Relaxed surfaces of Sc5B8BiPb (P3m1)

Miller indices refer to the conventional cell with roughly a = 3.2 Å, c = 22.5 Å. A slab's termination, or an adsorbate's site, needn't be the most stable one. Unless it was free, the lattice is the bulk crystal's, which may come from another functional.

A (11-23) slab (56 B, 7 Bi, 7 Pb and 35 Sc atoms), relaxed in r2SCAN+rVV10 with the first 45 atoms held:
105
Lattice="5.5231 0 0 2.7615 23.2225 0 0 0 28.2085" pbc="T T F"
Sc 5.523 18.172 11.834
B 1.841 3.849 12.078
B 3.682 3.86 12.08
Pb 4.603 11.84 12.131
B 3.682 19.87 12.191
B 7.364 19.87 12.191
Sc 5.523 5.471 12.419
Sc 5.523 21.587 12.553
Sc 2.762 14.468 12.684
B 0.921 0.08 12.914
B 4.603 0.081 12.914
Bi 1.841 8.028 12.958
B 4.603 16.099 13.027
B 6.444 16.096 13.026
Sc 2.762 1.78 13.272
Sc 2.762 17.843 13.394
B 0.921 3.532 13.64
B 4.603 3.52 13.638
Pb 1.841 11.512 13.691
B 4.603 19.541 13.752
B 6.444 19.542 13.752
Sc 2.762 5.143 13.98
Sc 2.762 21.259 14.113
Sc 5.523 14.139 14.244
Bi 4.603 7.7 14.518
B 4.603 22.975 14.474
B 6.444 22.975 14.474
B 3.682 15.767 14.586
B 7.364 15.771 14.587
Sc 5.523 1.451 14.832
Sc 5.523 17.515 14.954
B 1.841 3.192 15.198
B 3.682 3.203 15.201
Pb 4.603 11.183 15.251
B 3.682 19.213 15.312
B 7.364 19.213 15.312
Sc 5.523 4.814 15.54
Sc 5.523 20.93 15.673
Sc 2.762 13.811 15.804
B 3.682 22.646 16.034
B 7.364 22.647 16.035
Bi 1.841 7.372 16.078
B 4.603 15.443 16.147
B 6.444 15.439 16.147
Sc 2.762 1.123 16.392
Pb 1.828 13.288 7.189
Sc 5.494 15.792 7.852
B 7.448 17.074 8.54
Pb 4.655 12.783 8.563
B 3.592 17.098 8.556
Sc 5.517 18.871 8.686
B 3.576 20.5 9.295
B 7.465 20.501 9.297
Sc 5.52 22.257 9.392
Sc 2.767 15.094 9.578
B 4.614 16.772 9.945
B 6.427 16.766 9.939
B 0.818 0.677 10.007
B 4.705 0.678 10.008
Sc 2.761 2.433 10.09
Pb 1.86 12.059 10.252
Sc 2.759 18.48 10.335
Sc 2.783 5.636 10.644
B 4.622 20.201 10.646
B 6.421 20.199 10.646
B 0.834 4.115 10.674
B 4.688 4.111 10.663
Sc 5.532 14.761 11.063
Sc 2.761 21.902 11.065
Bi 4.439 8.21 11.187
B 1.863 0.407 11.364
B 3.66 0.407 11.363
B 3.69 16.409 11.493
B 7.356 16.417 11.496
Sc 5.524 2.114 11.761
Sc 2.762 17.177 16.47
B 0.925 2.885 16.748
B 4.599 2.868 16.742
Pb 1.715 10.931 16.833
B 4.624 18.882 16.861
B 6.421 18.883 16.862
Sc 2.762 4.505 17.144
Sc 2.762 20.61 17.161
Sc 5.515 13.689 17.59
B 1.92 15.164 17.562
B 3.596 15.169 17.557
B 4.625 22.309 17.577
B 6.423 22.311 17.577
Bi 4.601 7.016 17.84
Sc 5.528 0.805 17.879
Sc 5.52 16.858 18.132
B 3.578 18.616 18.219
B 7.467 18.616 18.218
B 1.861 2.506 18.297
B 3.675 2.52 18.296
Sc 5.538 4.179 18.727
Sc 5.522 20.257 18.832
B 3.582 22.012 18.929
B 7.467 22.015 18.929
Sc 2.757 0.4 19.549
B 0.843 2.157 19.68
B 4.698 2.156 19.68
Bi 1.939 6.416 19.757
Sc 2.795 3.485 20.407
Bi 4.671 5.792 21.212

A (01-11) slab (32 B, 4 Bi, 4 Pb and 20 Sc atoms), relaxed in r2SCAN+rVV10 with the first 22 atoms held:
60
Lattice="3.1887 0 0 -1.5944 22.8917 0 0 0 25.6284" pbc="T T F"
B 0 2.192 10.894
Sc 0 16.343 11.029
B 1.594 21.6 11.317
B 1.594 5.804 11.382
B 1.594 18.109 11.741
B 1.594 2.303 11.807
Sc 0 7.549 12.097
B 0 21.712 12.231
Pb 1.594 13.788 12.266
Sc 0 4.137 12.512
Bi 1.594 10.254 12.696
B 0 18.216 12.655
Sc 0 0.673 12.933
B 1.594 6.014 13.211
Sc 1.594 20.1 13.354
B 1.594 2.525 13.635
Sc 1.594 16.676 13.77
B 0 6.137 14.123
B 0 21.933 14.058
B 0 2.636 14.549
B 0 18.442 14.483
Sc 1.594 7.882 14.839
Sc 0 0.045 7.556
Sc 1.594 19.491 8.01
B 1.594 5.467 8.148
Sc 1.594 16.147 8.316
B 1.594 1.611 8.361
B 0 5.522 8.611
B 0 21.244 8.677
B 0 1.861 9.107
B 0 17.827 9.072
Pb 0 13.569 9.218
Sc 1.594 7.38 9.405
B 1.594 21.373 9.527
Bi 0 9.977 9.632
Sc 1.594 3.728 9.74
B 1.594 17.917 9.945
Sc 1.594 0.293 10.286
B 0 5.704 10.482
Sc 0 19.765 10.64
B 1.594 22.052 14.947
Sc 1.594 4.522 15.162
Pb 0 14.01 15.202
B 1.594 18.472 15.387
Sc 1.594 1.112 15.672
Bi 0 10.526 15.706
B 0 6.337 15.942
Sc 0 20.358 16.045
B 0 2.96 16.322
Sc 0 16.8 16.49
B 1.594 6.461 16.798
B 1.594 22.273 16.824
B 1.594 3.198 17.076
B 1.594 18.661 17.248
B 0 22.314 17.3
Sc 0 8.092 17.675
B 0 18.733 17.716
Sc 0 4.719 17.907
Pb 1.594 14.148 18.093
Bi 1.594 10.554 18.813

A (10-11) slab (32 B, 4 Bi, 4 Pb and 20 Sc atoms), relaxed in r2SCAN+rVV10 with the first 26 atoms held:
60
Lattice="3.1887 0 0 1.5944 22.8917 0 0 0 27.6523" pbc="T T F"
B 1.594 20.268 11.53
Sc 3.189 15.01 11.818
B 3.189 0.859 11.953
Bi 1.594 8.7 11.978
Sc 3.189 18.434 12.234
B 3.189 4.36 12.378
Pb 1.594 12.233 12.408
Sc 3.189 21.899 12.655
B 1.594 16.554 12.933
Sc 1.594 2.472 13.076
B 1.594 20.046 13.357
Sc 1.594 5.883 13.491
B 3.189 0.638 13.78
B 3.189 16.439 13.846
B 3.189 4.126 14.204
B 3.189 19.935 14.271
Sc 1.594 14.677 14.559
B 1.594 0.526 14.694
Bi 3.189 8.366 14.72
Sc 1.594 18.101 14.975
B 1.594 4.027 15.12
Pb 3.189 11.9 15.149
Sc 1.594 21.566 15.396
B 3.189 16.221 15.674
Sc 3.189 2.138 15.817
B 3.189 19.712 16.098
B 1.594 17.163 7.901
B 3.189 17.115 8.361
B 3.189 1.177 8.713
Sc 1.594 15.233 9.143
B 1.594 1.113 9.174
B 3.189 4.834 9.159
Pb 3.189 12.52 9.516
B 1.594 4.776 9.631
Sc 1.594 18.817 9.562
Sc 1.594 22.104 9.974
B 3.189 16.894 10.225
Sc 3.189 2.832 10.376
B 3.189 20.36 10.696
Sc 3.189 6.35 10.858
B 1.594 0.929 11.058
B 1.594 16.777 11.125
B 1.594 4.483 11.488
Sc 3.189 5.582 16.275
B 1.594 0.325 16.472
B 1.594 16.087 16.527
B 1.594 3.763 16.917
B 1.594 19.612 16.988
B 3.189 0.232 17.348
Sc 3.189 14.419 17.312
Sc 3.189 17.713 17.632
B 3.189 3.643 17.79
Bi 1.594 7.913 17.871
Pb 1.594 11.668 18.084
Sc 3.189 21.337 18.067
Sc 1.594 1.779 18.415
B 1.594 19.395 18.867
Sc 1.594 4.983 19.078
B 3.189 19.343 19.316
Bi 3.189 6.873 20.888

A (10-10) slab (32 B, 4 Bi, 4 Pb and 20 Sc atoms), relaxed in r2SCAN+rVV10 with the first 30 atoms held:
60
Lattice="3.1887 0 0 0 22.7246 0 0 0 26.8666" pbc="T T F"
B 1.594 1.76 11.132
B 1.594 5.287 11.132
B 1.594 17.455 11.132
B 1.594 20.977 11.132
Sc 0 0.007 12.053
Sc 0 3.497 12.053
Sc 0 6.933 12.053
Sc 0 15.792 12.053
Sc 0 19.241 12.053
B 1.594 1.761 12.973
B 1.594 5.275 12.973
Bi 1.594 9.547 12.973
Pb 1.594 13.106 12.973
B 1.594 17.459 12.973
B 1.594 20.976 12.973
B 0 1.76 13.894
B 0 5.287 13.894
B 0 17.455 13.894
B 0 20.977 13.894
Sc 1.594 0.007 14.814
Sc 1.594 3.497 14.814
Sc 1.594 6.933 14.814
Sc 1.594 15.792 14.814
Sc 1.594 19.241 14.814
B 0 1.761 15.735
B 0 5.275 15.735
Bi 0 9.547 15.735
Pb 0 13.106 15.735
B 0 17.459 15.735
B 0 20.976 15.735
B 1.594 1.685 7.877
B 1.594 5.364 7.885
B 1.594 17.423 7.908
B 0 1.676 8.342
B 0 5.363 8.355
B 0 17.441 8.363
Sc 1.594 3.525 9.331
Sc 1.594 7.107 9.365
Sc 1.594 15.654 9.377
Sc 1.594 19.286 9.35
Sc 1.594 22.61 9.366
Bi 0 9.637 9.849
Pb 0 13.027 10.027
B 0 1.722 10.236
B 0 5.306 10.233
B 0 17.463 10.236
B 0 20.963 10.292
B 1.594 1.802 16.594
B 1.594 5.28 16.611
B 1.594 17.421 16.597
B 1.594 20.984 16.632
Sc 0 0.097 17.513
Sc 0 3.492 17.452
Sc 0 19.172 17.497
Sc 0 6.875 17.62
Sc 0 15.857 17.574
B 1.594 20.985 18.525
Pb 1.594 13.146 18.648
Bi 1.594 9.207 18.908
B 0 20.984 18.979

A (10-12) slab (32 B, 4 Bi, 4 Pb and 20 Sc atoms), relaxed in r2SCAN+rVV10 with the first 33 atoms held:
60
Lattice="3.1887 0 0 0 23.3861 0 0 0 29.1319" pbc="T T F"
Pb 1.594 11.214 11.789
B 0 22.923 11.793
B 1.594 19.296 11.859
Sc 1.594 4.781 12.12
Sc 0 17.392 12.343
B 0 2.952 12.623
B 1.594 22.705 12.687
B 1.594 15.443 12.817
Sc 0 20.784 13.168
B 1.594 2.746 13.52
Bi 0 7.103 13.632
B 1.594 18.861 13.647
B 0 15.222 13.71
Sc 0 0.789 13.992
Sc 1.594 13.388 14.212
Pb 0 10.561 14.472
B 0 18.644 14.542
B 1.594 22.271 14.476
Sc 0 4.128 14.803
Sc 1.594 16.74 15.027
B 1.594 2.3 15.306
B 0 22.053 15.371
B 0 14.791 15.5
Sc 1.594 20.132 15.851
B 0 2.094 16.204
Bi 1.594 6.45 16.315
B 0 18.209 16.331
B 1.594 14.57 16.394
Sc 1.594 0.137 16.675
Sc 0 12.736 16.895
Pb 1.594 9.909 17.156
B 1.594 17.992 17.226
B 0 21.619 17.16
B 1.594 16.673 7.879
B 0 16.568 8.335
Pb 0 11.886 8.934
Sc 1.594 14.609 8.872
B 1.594 0.012 9.491
Sc 1.594 18.099 9.735
B 0 23.278 9.945
B 0 16.117 10.157
B 1.594 3.482 10.279
Sc 1.594 21.307 10.532
B 0 3.397 10.772
B 1.594 15.885 11.041
B 0 19.49 11.044
Sc 1.594 1.432 11.352
Sc 0 14.049 11.492
Sc 1.594 3.497 17.539
Sc 0 16.029 17.629
B 0 1.607 17.952
B 1.594 21.441 17.996
Sc 0 19.576 18.494
B 1.594 1.394 18.806
B 1.594 17.557 19.057
Sc 0 22.856 19.229
Bi 0 5.575 19.395
B 0 17.45 19.497
Sc 0 2.564 20.247
Bi 1.594 4.162 22.306
